Relaxed surfaces of Ti4BN2 (Cmcm)

Miller indices refer to the conventional cell with roughly a = 3.1 Å, b = 9.9 Å, c = 10.2 Å. A slab's termination, or an adsorbate's site, needn't be the most stable one. Unless it was free, the lattice is the bulk crystal's, which may come from another functional.

A (130) slab (8 B, 16 N and 32 Ti atoms), relaxed in RPBE:
56
Lattice="6.7936 0 0 0 10.3082 0 0 0 22.955" pbc="T T F"
B 1.797 7.731 7.43
Ti 4.03 7.731 7.443
N 4.62 5.816 7.836
Ti 6.688 6.378 7.807
Ti 6.688 9.085 7.807
N 4.62 9.646 7.836
N 0.556 0.665 8.193
N 0.556 4.489 8.193
Ti 2.568 5.221 8.211
Ti 2.568 10.241 8.211
Ti 5.321 1.12 8.564
B 3.445 2.577 8.644
Ti 5.321 4.034 8.564
Ti 1.151 2.577 8.738
Ti 1.986 7.731 9.644
B 6.53 7.731 9.685
Ti 4.603 6.373 9.987
Ti 4.603 9.09 9.987
N 2.566 5.808 10.159
N 2.566 9.655 10.159
Ti 0.53 0.009 10.368
Ti 0.53 5.146 10.368
N 5.28 0.649 10.549
N 5.28 4.506 10.549
Ti 3.248 1.204 10.752
Ti 3.248 3.95 10.752
B 1.316 2.577 10.997
Ti 5.874 2.577 11.047
Ti 6.704 7.731 11.908
B 4.467 7.731 11.958
Ti 2.536 6.358 12.203
Ti 2.536 9.104 12.203
N 0.504 5.803 12.406
N 0.504 9.66 12.406
Ti 5.254 5.163 12.587
Ti 5.254 10.3 12.587
N 3.217 0.654 12.796
N 3.217 4.501 12.796
Ti 1.181 1.219 12.968
Ti 1.181 3.935 12.968
Ti 3.798 2.577 13.311
B 6.047 2.577 13.27
Ti 4.633 7.731 14.217
B 2.339 7.731 14.311
Ti 0.462 6.274 14.391
Ti 0.462 9.188 14.391
Ti 3.216 0.067 14.744
Ti 3.216 5.087 14.744
N 5.228 5.82 14.762
N 5.228 9.643 14.762
N 1.164 0.662 15.119
Ti 5.889 1.224 15.148
Ti 5.889 3.931 15.148
N 1.164 4.492 15.119
Ti 1.753 2.577 15.512
B 3.986 2.577 15.525

A (130) slab with Cl added as an adsorbate (8 B, 1 Cl, 16 N and 32 Ti atoms), relaxed in RPBE with the first 32 atoms held:
57
Lattice="6.7936 0 0 0 10.3082 0 0 0 22.955" pbc="T T F"
B 1.797 7.731 6.18
Ti 4.03 7.731 6.193
N 4.62 5.816 6.586
Ti 6.688 6.378 6.557
Ti 6.688 9.085 6.557
N 4.62 9.646 6.586
N 0.556 0.665 6.943
N 0.556 4.489 6.943
Ti 2.568 5.221 6.961
Ti 2.568 10.241 6.961
Ti 5.321 1.12 7.314
Ti 5.321 4.034 7.314
B 3.445 2.577 7.394
Ti 1.151 2.577 7.488
Ti 1.986 7.731 8.394
B 6.53 7.731 8.435
Ti 4.603 6.373 8.737
Ti 4.603 9.09 8.737
N 2.566 5.808 8.909
N 2.566 9.655 8.909
Ti 0.53 0.009 9.118
Ti 0.53 5.146 9.118
N 5.28 0.649 9.299
N 5.28 4.506 9.299
Ti 3.248 1.204 9.502
Ti 3.248 3.95 9.502
B 1.316 2.577 9.747
Ti 5.874 2.577 9.797
B 4.467 7.731 10.708
Ti 6.704 7.731 10.658
Ti 2.536 6.358 10.953
Ti 2.536 9.104 10.953
N 0.503 5.801 11.157
N 0.501 9.663 11.156
Ti 5.255 0 11.345
Ti 5.256 5.156 11.344
N 3.213 0.656 11.544
N 3.214 4.498 11.546
Ti 1.176 1.221 11.715
Ti 1.175 3.932 11.715
Ti 3.8 2.576 12.04
B 6.044 2.573 12.058
B 2.329 7.737 13.046
Ti 4.623 7.73 12.976
Ti 0.457 6.272 13.131
Ti 0.457 9.191 13.13
Ti 3.216 0.098 13.491
Ti 3.223 5.039 13.498
N 5.217 5.809 13.505
N 5.215 9.653 13.507
N 1.174 0.646 13.824
N 1.176 4.505 13.824
Ti 5.876 1.205 13.98
Ti 5.877 3.946 13.974
B 3.894 2.597 14.213
Ti 1.716 2.577 14.28
Cl 6.681 2.578 16.012
